Relaxed structures: I41/amd Sn(101) on P63/mmc Mo2GaC(10-10)

4 cells of Sn(101) on 2 of Mo2GaC(10-10), with [010] along [1-210]; the film is strained by +4.4% and −1.5% in the plane and −0.4% along its normal. The learned potential PET-MAD placed the film on the substrate, for up to three pairs of terminations. DFT then relaxed up to 6 Å on each side of the interface, with the rest of the substrate held and the rest of the film rigid, and the same atoms of each slab alone.

The interface (C20Ga20Mo40Sn40), relaxed in r2SCAN+rVV10:
120
Lattice="6.0923 0 0 0 13.104 0 0 0 40.32" pbc="T T F"
Ga 0.005 9.828 7.031
Ga 3.051 9.828 7.031
Mo 1.524 7.93 8.145
Mo 4.57 7.93 8.145
Mo 1.523 11.73 8.146
Mo 4.569 11.73 8.146
C 0 6.566 8.57
C 3.046 6.566 8.57
C 3.045 13.089 8.568
C 6.091 13.089 8.568
Mo 1.524 1.058 9.55
Mo 4.57 1.058 9.55
Mo 1.523 5.49 9.552
Mo 4.569 5.49 9.552
Ga 1.519 9.828 9.9
Ga 4.565 9.828 9.9
Ga 0.005 3.277 10.095
Ga 3.051 3.277 10.095
Mo 0 7.68 10.554
Mo 3.046 7.68 10.554
Mo 0 11.975 10.552
Mo 3.046 11.975 10.552
C 1.522 0.128 11.33
C 4.568 0.128 11.33
C 1.521 6.42 11.331
C 4.567 6.42 11.331
Mo 3.045 1.239 12.275
Mo 6.091 1.239 12.275
Mo 3.044 5.309 12.277
Mo 6.09 5.309 12.277
Ga 0 9.829 12.293
Ga 3.046 9.829 12.293
Ga 1.523 3.276 13.107
Ga 4.569 3.276 13.107
Mo 1.523 7.725 13.107
Mo 4.569 7.725 13.107
Mo 1.523 11.931 13.107
Mo 4.569 11.931 13.107
C 0 0 13.986
C 3.046 0 13.986
C 0 6.552 13.986
C 3.046 6.552 13.986
Mo 1.523 1.173 14.865
Mo 4.569 1.173 14.865
Mo 1.523 5.379 14.865
Mo 4.569 5.379 14.865
Ga 1.523 9.828 14.865
Ga 4.569 9.828 14.865
Ga 0.019 3.26 15.703
Ga 3.021 3.264 15.691
Mo 0.005 7.744 15.739
Mo 3.047 7.731 15.739
Mo 0.016 11.936 15.748
Mo 3.024 11.948 15.741
C 1.516 6.6 16.619
C 4.588 6.592 16.623
C 1.506 13.097 16.645
C 4.58 13.069 16.659
Ga 3.054 9.831 17.353
Mo 0.025 5.386 17.465
Mo 3.039 5.436 17.476
Mo 3.029 1.102 17.564
Mo 6.089 1.152 17.575
Ga 6.081 9.816 17.609
Ga 4.499 3.308 18.067
Ga 1.595 3.259 18.271
Mo 1.556 7.739 18.391
Mo 4.557 7.73 18.368
Mo 1.531 11.875 18.388
Mo 4.538 11.906 18.352
C 0.026 6.558 19.189
C 3.046 6.576 19.279
C 3.039 13 19.314
C 6.06 12.964 19.304
Mo 1.54 5.336 20.013
Mo 4.586 5.406 20.031
Mo 1.5 1.085 20.081
Sn 3.074 9.673 20.083
Ga 5.917 3.138 20.246
Mo 4.538 0.804 20.403
Ga 3.192 3.221 20.541
Sn 0.016 7.986 21.091
Sn 1.052 11.616 21.343
Sn 4.25 11.506 22.115
Sn 0.041 4.867 22.444
Sn 3.072 5.758 22.422
Sn 2.948 1.329 22.638
Sn 0.016 1.661 22.664
Sn 3.142 3.619 24.663
Sn 3.335 10.062 24.73
Sn 0.12 6.807 24.804
Sn 0.13 12.93 25.033
Sn 0.263 9.932 25.121
Sn 3.175 6.976 25.189
Sn 3.172 0.208 25.346
Sn 0.102 3.555 25.306
Sn 0.15 1.53 27.577
Sn 3.196 4.806 27.577
Sn 0.15 8.082 27.577
Sn 3.196 11.358 27.577
Sn 3.196 1.795 28.079
Sn 0.149 5.071 28.079
Sn 3.196 8.347 28.079
Sn 0.149 11.623 28.079
Sn 0.151 3.143 30.529
Sn 3.197 6.419 30.529
Sn 0.151 9.695 30.529
Sn 3.197 12.971 30.529
Sn 0.152 0.051 30.763
Sn 3.198 3.327 30.763
Sn 0.152 6.603 30.763
Sn 3.198 9.879 30.763
Sn 3.197 1.495 33.202
Sn 0.151 4.771 33.202
Sn 3.197 8.047 33.202
Sn 0.151 11.323 33.202
Sn 0.149 1.709 33.375
Sn 3.196 4.985 33.375
Sn 0.149 8.261 33.375
Sn 3.196 11.537 33.375

The strained slab of I41/amd Sn(101) alone (Sn40), relaxed in r2SCAN+rVV10:
40
Lattice="6.0923 0 0 0 13.104 0 0 0 25.6" pbc="T T F"
Sn 3.157 1.637 7.328
Sn 0.109 4.911 7.329
Sn 3.152 8.188 7.329
Sn 0.11 11.465 7.327
Sn 0.111 1.899 7.465
Sn 3.154 5.176 7.465
Sn 0.106 8.454 7.461
Sn 3.156 11.729 7.462
Sn 0.112 0.053 9.903
Sn 3.158 3.33 9.903
Sn 0.11 6.609 9.901
Sn 3.156 9.883 9.902
Sn 3.158 0.246 10.144
Sn 0.112 3.524 10.146
Sn 3.155 6.8 10.146
Sn 0.11 10.073 10.144
Sn 0.112 1.597 12.549
Sn 3.158 4.873 12.549
Sn 0.112 8.149 12.549
Sn 3.158 11.425 12.549
Sn 3.158 1.863 13.052
Sn 0.112 5.139 13.052
Sn 3.158 8.415 13.052
Sn 0.112 11.691 13.052
Sn 0.113 3.211 15.501
Sn 3.159 6.487 15.501
Sn 0.113 9.763 15.501
Sn 3.159 13.039 15.501
Sn 0.114 0.119 15.735
Sn 3.16 3.395 15.735
Sn 0.114 6.671 15.735
Sn 3.16 9.947 15.735
Sn 3.159 1.562 18.174
Sn 0.113 4.838 18.174
Sn 3.159 8.114 18.174
Sn 0.113 11.39 18.174
Sn 0.112 1.776 18.347
Sn 3.158 5.052 18.347
Sn 0.112 8.328 18.347
Sn 3.158 11.604 18.347
